Relaxed structures from a DFT study of these cases, among others:
- a top Hf atom (originally bonded to 6 F) carrying 1 I (the surface has 1 F fewer) on HfF4(100)
- the reaction Hf* + 4 F* + 2 HI(g) → Hf vacancy + HfF2I2(g) + 2 HF(g) at a top Hf atom (originally bonded to 6 F) on HfF4(100)
- the reaction Hf* + 4 F* → Hf vacancy + HfF4(g) at a top Hf atom (originally bonded to 6 F) on HfF4(100)
- the reaction HfI2* + 2 F* → Hf vacancy + HfF2I2(g) at a top Hf atom (originally bonded to 6 F) on HfF4(100)
- the reaction HfI* + F* + HI(g) → HfI2* + HF(g) at a top Hf atom (originally bonded to 6 F) on HfF4(100)
- a top Hf atom (originally bonded to 6 F) carrying 2 I (the surface has 2 F fewer) on HfF4(100)
- the reaction Hf* + 4 F* + 2 SiI4(g) → Hf vacancy + HfF2I2(g) + 2 SiFI3(g) at a top Hf atom (originally bonded to 6 F) on HfF4(100)
- the reaction HfI* + F* + SiI4(g) → HfI2* + SiFI3(g) at a top Hf atom (originally bonded to 6 F) on HfF4(100)

They can include metastable forms and reference structures, such as a clean host or a free molecule. Learned potentials proposed many of the starting structures, and made any amorphous part.

A slab (F126Hf32I2), relaxed in r2SCAN+rVV10 with the first 54 atoms held:
160
Lattice="12.5099 0 0 -3.1301 12.1119 0 0 0 32.5" pbc="T T F"
F 6.862 3.337 6
F -0.847 4.198 6.009
F -0.958 9.393 6
F 3.844 10.254 6.009
F 12.185 1.041 6.611
F 3.534 3.062 6.595
F 4.365 7.097 6.611
F 8.224 9.118 6.595
F 9.27 5.714 6.898
F 1.45 11.769 6.898
F 7.005 0.626 7.086
F -0.815 6.682 7.086
F 9.272 3.13 7.294
F 1.452 9.186 7.294
Hf 7.364 2.529 7.61
Hf 10.753 4.718 7.566
Hf -0.456 8.585 7.61
Hf 2.933 10.774 7.566
F 1.586 2.205 8.095
F 6.276 8.261 8.095
F 4.196 5.037 8.199
F 8.885 11.093 8.199
F 5.468 2.561 8.308
F 10.158 8.617 8.308
F 11.482 2.902 8.389
F 3.661 8.958 8.389
Hf -0.117 1.059 8.47
Hf 3.429 3.119 8.461
Hf 4.573 7.115 8.47
Hf 8.118 9.175 8.461
F 7.421 4.031 8.985
F -0.319 5.206 9.028
F -0.399 10.087 8.985
F 4.371 11.262 9.028
F 1.973 4.347 9.243
F 6.662 10.404 9.243
F 10.512 0.708 9.254
F 3.602 1.217 9.28
F 8.157 1.512 9.276
F 6.129 6.044 9.302
F 2.691 6.764 9.254
F 8.292 7.274 9.28
F 0.337 7.568 9.277
F -1.691 12.1 9.302
F 9.638 5.04 9.384
F 1.818 11.096 9.384
F 0.243 1.979 10.409
F 4.248 3.604 10.396
Hf 7.881 5.522 10.368
Hf 1.084 5.927 10.354
F 4.932 8.034 10.41
F 8.938 9.661 10.396
Hf 0.06 11.578 10.368
Hf 5.774 11.983 10.354
F 7.164 0.309 11.43
F 8.669 3.9 11.431
F 6.285 4.599 11.417
F 2.774 5.403 11.428
F -0.655 6.36 11.433
F 0.845 9.96 11.442
F -1.533 10.657 11.412
F 7.468 11.46 11.425
F 4.661 0.386 11.516
F 2.283 0.923 11.509
F 9.443 1.515 11.504
F 0.61 4.202 11.453
F 9.349 6.441 11.519
F 6.972 6.973 11.519
F 1.628 7.574 11.5
F 5.302 10.258 11.456
Hf 0.916 2.275 12.336
F 2.784 3.083 12.349
Hf 4.384 4.426 12.312
Hf 5.607 8.325 12.337
F 7.476 9.133 12.347
Hf 9.075 10.481 12.305
F 0.002 0.39 12.366
F 4.686 6.447 12.358
F 5.172 2.572 12.734
F 11.428 2.572 12.72
F 3.61 8.629 12.716
F 9.866 8.627 12.722
Hf 5.961 0.713 13.131
F 7.561 2.064 13.117
Hf 9.428 2.875 13.105
F 10.351 4.753 13.055
Hf 10.648 6.77 13.135
F -0.257 8.106 13.104
Hf 1.61 8.921 13.102
F 2.52 10.806 13.068
F 0.904 3.628 13.943
F 8.067 4.248 13.905
F 5.674 4.773 13.928
F 5.604 9.672 13.941
F 0.243 10.253 13.948
F -2.132 10.808 13.915
F 4.044 0.525 14.013
F 9.745 0.954 13.984
F 1.667 1.233 14.007
F 3.18 4.849 14.007
F -0.249 5.79 14.012
F 8.738 6.602 14.026
F 1.919 7.002 13.988
F 6.325 7.274 14.03
F 7.878 10.902 13.997
F 4.456 11.838 13.984
F 10.102 3.197 15.025
F 2.315 9.227 15.018
F 6.085 1.48 15.053
Hf 1.446 5.279 15.09
Hf 7.154 5.665 15.085
F -1.733 7.568 15.062
Hf 6.142 11.334 15.072
Hf -0.672 11.719 15.067
F 0.711 0.082 16.061
F 6.755 3.848 16.064
F 1.065 11.197 16.141
F 8.375 0.79 16.174
F 2.202 3.64 16.16
F -0.161 4.448 16.197
F 8.893 5.17 16.159
F 5.4 6.069 16.169
F 0.553 6.856 16.189
F 6.903 9.718 16.17
F -1.102 9.964 16.164
F 4.537 10.479 16.173
F 2.932 1.107 16.448
F 2.855 6.016 16.411
F 7.598 7.21 16.419
F 7.545 12.087 16.372
Hf 2.647 10.145 16.946
Hf 6.939 1.996 16.992
F 11.374 2.258 17.042
Hf 10.46 4.094 16.979
Hf -0.894 8.074 16.992
F 3.563 8.282 17.054
F 6.143 0.077 17.182
F 4.915 2.503 17.197
F 9.572 8.59 17.193
F 8.767 2.937 17.339
F 10.847 6.16 17.265
F 0.95 8.995 17.327
Hf 2.988 2.602 17.811
Hf 7.662 8.687 17.834
Hf 12.099 0.441 17.865
Hf 4.262 6.511 17.914
F 1.072 2.04 18.116
F 5.727 8.12 18.114
F 3.465 4.505 18.24
F 8.05 10.611 18.287
F -2.044 11.593 18.56
F 10.657 4.098 18.84
F 2.862 10.191 18.805
F 6.959 1.828 18.856
F -0.96 8.131 18.861
I 6.428 5.223 19.199
F 11.179 0.963 19.416
F 3.421 1.9 19.489
F 8.119 8.189 19.577
I 2.766 7.084 20.082

A slab (F126Hf32I2), relaxed in r2SCAN+rVV10 with the first 54 atoms held:
160
Lattice="12.5099 0 0 -3.1301 12.1119 0 0 0 32.5" pbc="T T F"
F 6.862 3.337 6
F -0.847 4.198 6.009
F -0.958 9.393 6
F 3.844 10.254 6.009
F 12.185 1.041 6.611
F 3.534 3.062 6.595
F 4.365 7.097 6.611
F 8.224 9.118 6.595
F 9.27 5.714 6.898
F 1.45 11.769 6.898
F 7.005 0.626 7.086
F -0.815 6.682 7.086
F 9.272 3.13 7.294
F 1.452 9.186 7.294
Hf 7.364 2.529 7.61
Hf 10.753 4.718 7.566
Hf -0.456 8.585 7.61
Hf 2.933 10.774 7.566
F 1.586 2.205 8.095
F 6.276 8.261 8.095
F 4.196 5.037 8.199
F 8.885 11.093 8.199
F 5.468 2.561 8.308
F 10.158 8.617 8.308
F 11.482 2.902 8.389
F 3.661 8.958 8.389
Hf -0.117 1.059 8.47
Hf 3.429 3.119 8.461
Hf 4.573 7.115 8.47
Hf 8.118 9.175 8.461
F 7.421 4.031 8.985
F -0.319 5.206 9.028
F -0.399 10.087 8.985
F 4.371 11.262 9.028
F 1.973 4.347 9.243
F 6.662 10.404 9.243
F 10.512 0.708 9.254
F 3.602 1.217 9.28
F 8.157 1.512 9.276
F 6.129 6.044 9.302
F 2.691 6.764 9.254
F 8.292 7.274 9.28
F 0.337 7.568 9.277
F -1.691 12.1 9.302
F 9.638 5.04 9.384
F 1.818 11.096 9.384
F 0.243 1.979 10.409
F 4.248 3.604 10.396
Hf 7.881 5.522 10.368
Hf 1.084 5.927 10.354
F 4.932 8.034 10.41
F 8.938 9.661 10.396
Hf 0.06 11.578 10.368
Hf 5.774 11.983 10.354
F 7.154 0.31 11.407
F 0.604 4.197 11.441
F 6.293 4.598 11.409
F 2.766 5.393 11.419
F -0.649 6.367 11.433
F -1.544 10.657 11.413
F 7.463 11.457 11.434
F 4.659 0.4 11.496
F 2.283 0.917 11.522
F 9.44 1.515 11.505
F 8.671 3.911 11.458
F 9.37 6.44 11.5
F 6.983 6.988 11.502
F 1.625 7.572 11.523
F 0.825 9.967 11.464
F 5.299 10.264 11.474
Hf 0.918 2.275 12.336
Hf 4.386 4.429 12.307
F 4.683 6.445 12.309
Hf 5.604 8.325 12.33
Hf 9.075 10.479 12.317
F -0.002 0.386 12.363
F 2.789 3.078 12.361
F 7.472 9.142 12.362
F 5.174 2.571 12.725
F 11.427 2.56 12.713
F 3.615 8.635 12.741
F 9.861 8.626 12.744
F 2.499 10.812 13.047
Hf 5.954 0.712 13.103
F 7.562 2.052 13.101
Hf 9.437 2.868 13.115
F 10.362 4.745 13.074
Hf 10.657 6.764 13.133
F -0.268 8.122 13.126
Hf 1.606 8.924 13.128
F 0.9 3.638 13.913
F 5.704 4.767 13.904
F 8.721 6.572 13.942
F -2.128 10.815 13.925
F 4.463 11.802 13.925
F 4.016 0.517 13.995
F 9.725 0.953 13.99
F 1.615 1.224 14.037
F 8.099 4.189 13.983
F 3.19 4.906 13.969
F -0.217 5.805 13.99
F 1.929 7.043 14.04
F 6.294 7.248 13.972
F 5.629 9.639 13.993
F 0.246 10.241 14.023
F 7.865 10.911 14.032
F 6.08 1.432 15.019
F 10.185 3.173 15.04
F 2.326 9.296 15.03
Hf 1.463 5.264 15.101
Hf 7.174 5.689 15.065
F -1.767 7.502 15.099
Hf 6.097 11.339 15.065
Hf -0.673 11.74 15.094
F 2.305 3.618 16.017
F 8.291 0.755 16.145
F 6.751 3.91 16.12
F -0.159 4.426 16.148
F 8.942 5.241 16.144
F 5.423 6.074 16.126
F -2.443 12.07 16.132
F 0.559 6.848 16.2
F 7.58 7.372 16.162
F -1.169 9.919 16.218
F 4.497 10.452 16.171
F 1.033 11.259 16.215
F 6.932 9.865 16.328
F 10.599 0.122 16.366
F 2.811 1.16 16.438
F 2.845 5.977 16.46
Hf 6.867 2.025 16.961
F 4.871 2.447 17.036
Hf 10.459 4.114 16.971
Hf -0.889 8.031 17.021
Hf 2.616 10.169 16.979
F 3.368 8.238 17.079
F 11.535 2.312 17.159
F 8.785 2.899 17.213
F 6.163 0.089 17.296
F 0.914 9.029 17.309
F -1.569 6.09 17.355
F 9.564 8.256 17.44
Hf 12.021 0.462 17.79
Hf 4.321 6.567 17.835
F 5.61 8.246 17.779
Hf 7.624 8.668 17.846
Hf 2.932 2.721 17.864
F 8.777 10.554 17.964
F 4.064 4.528 18.082
F 1.242 1.253 18.371
F 1.541 3.848 18.517
F 6.855 2.171 18.826
F 10.494 4.024 18.841
F 2.822 10.144 18.841
F -0.849 8.129 18.897
I 7.087 5.94 19.06
F 11.007 0.607 19.36
F 3.642 1.946 19.423
F 7.319 9.24 19.605
I 3.12 6.942 20.204

A slab (F126Hf32I2), relaxed in r2SCAN+rVV10 with the first 54 atoms held:
160
Lattice="12.5099 0 0 -3.1301 12.1119 0 0 0 32.5" pbc="T T F"
F 6.862 3.337 6
F -0.847 4.198 6.009
F -0.958 9.393 6
F 3.844 10.254 6.009
F 12.185 1.041 6.611
F 3.534 3.062 6.595
F 4.365 7.097 6.611
F 8.224 9.118 6.595
F 9.27 5.714 6.898
F 1.45 11.769 6.898
F 7.005 0.626 7.086
F -0.815 6.682 7.086
F 9.272 3.13 7.294
F 1.452 9.186 7.294
Hf 7.364 2.529 7.61
Hf 10.753 4.718 7.566
Hf -0.456 8.585 7.61
Hf 2.933 10.774 7.566
F 1.586 2.205 8.095
F 6.276 8.261 8.095
F 4.196 5.037 8.199
F 8.885 11.093 8.199
F 5.468 2.561 8.308
F 10.158 8.617 8.308
F 11.482 2.902 8.389
F 3.661 8.958 8.389
Hf -0.117 1.059 8.47
Hf 3.429 3.119 8.461
Hf 4.573 7.115 8.47
Hf 8.118 9.175 8.461
F 7.421 4.031 8.985
F -0.319 5.206 9.028
F -0.399 10.087 8.985
F 4.371 11.262 9.028
F 1.973 4.347 9.243
F 6.662 10.404 9.243
F 10.512 0.708 9.254
F 3.602 1.217 9.28
F 8.157 1.512 9.276
F 6.129 6.044 9.302
F 2.691 6.764 9.254
F 8.292 7.274 9.28
F 0.337 7.568 9.277
F -1.691 12.1 9.302
F 9.638 5.04 9.384
F 1.818 11.096 9.384
F 0.243 1.979 10.409
F 4.248 3.604 10.396
Hf 7.881 5.522 10.368
Hf 1.084 5.927 10.354
F 4.932 8.034 10.41
F 8.938 9.661 10.396
Hf 0.06 11.578 10.368
Hf 5.774 11.983 10.354
F 7.155 0.309 11.412
F 6.285 4.602 11.423
F 2.782 5.402 11.413
F -0.678 6.357 11.394
F -1.536 10.651 11.406
F 7.472 11.46 11.412
F 4.67 0.399 11.497
F 2.286 0.914 11.519
F 9.423 1.513 11.525
F 8.657 3.921 11.474
F 0.61 4.206 11.456
F 9.341 6.449 11.513
F 6.975 6.98 11.52
F 1.628 7.574 11.505
F 0.843 9.984 11.48
F 5.304 10.261 11.46
Hf 0.91 2.266 12.33
F 2.776 3.079 12.346
Hf 4.384 4.426 12.312
Hf 5.609 8.329 12.336
Hf 9.078 10.483 12.305
F 0.001 0.389 12.351
F 4.69 6.448 12.354
F 7.476 9.142 12.362
F 11.411 2.581 12.701
F 3.615 8.639 12.702
F 9.848 8.628 12.739
F 5.16 2.575 12.753
F -0.266 8.124 13.045
Hf 5.964 0.707 13.109
F 7.546 2.077 13.111
Hf 9.42 2.881 13.141
F 10.321 4.763 13.091
Hf 10.652 6.773 13.105
Hf 1.622 8.911 13.129
F 2.51 10.808 13.089
F 0.879 3.586 13.937
F -0.2 5.776 13.888
F -2.094 10.804 13.911
F 4.487 11.827 13.921
F 4.007 0.494 13.963
F 9.744 0.995 14.016
F 1.619 1.212 14.022
F 5.678 4.785 13.954
F 3.16 4.88 13.958
F 8.717 6.592 14.042
F 1.911 7.031 14.001
F 6.292 7.277 14.043
F 5.619 9.665 13.954
F 7.885 10.977 13.968
F 8.072 4.206 14.051
F 0.285 10.179 14.075
F 6.057 1.425 15.035
F -1.675 7.51 15.016
F 2.442 9.228 15.044
F 10.166 3.219 15.063
Hf 1.415 5.245 15.052
Hf 7.122 5.712 15.131
Hf 6.14 11.337 15.07
Hf -0.653 11.73 15.077
F 8.297 0.793 16.118
F 2.277 3.662 16.07
F -0.211 4.459 16.122
F 0.519 6.813 16.144
F 7.102 9.822 16.109
F -2.45 12.096 16.117
F 6.709 3.93 16.2
F -1.047 10.021 16.24
F 4.576 10.482 16.17
F 1.145 11.272 16.169
F 8.861 5.26 16.256
F 2.809 6.08 16.324
F 5.363 6.069 16.255
F 10.583 0.129 16.412
F 2.829 1.142 16.401
F 7.456 7.297 16.447
Hf 6.869 2.017 16.974
Hf 10.436 4.156 16.989
Hf -0.885 8.079 16.957
F 9.615 8.495 16.967
Hf 2.692 10.167 16.963
F 4.858 2.396 17.088
F 11.547 2.36 17.163
F 8.787 2.913 17.242
F 3.813 8.33 17.208
F 1.026 8.95 17.203
F 6.229 0.065 17.343
F 10.889 6.163 17.343
Hf 12.022 0.511 17.795
Hf 2.876 2.616 17.877
Hf 4.048 6.443 17.896
Hf 7.752 8.772 17.898
F 3.912 4.445 18.089
F 8.778 10.64 18.068
F 1.315 1.131 18.382
F 1.424 3.679 18.517
F 6.221 9.71 18.535
F 6.864 2.192 18.838
F -0.937 8.294 18.814
F 2.725 10.111 18.834
F 10.496 4.086 18.858
F 11.078 0.75 19.395
I 6.393 6.443 19.412
F 3.634 1.965 19.468
F 8.735 8.464 19.479
I 2.254 6.804 19.854
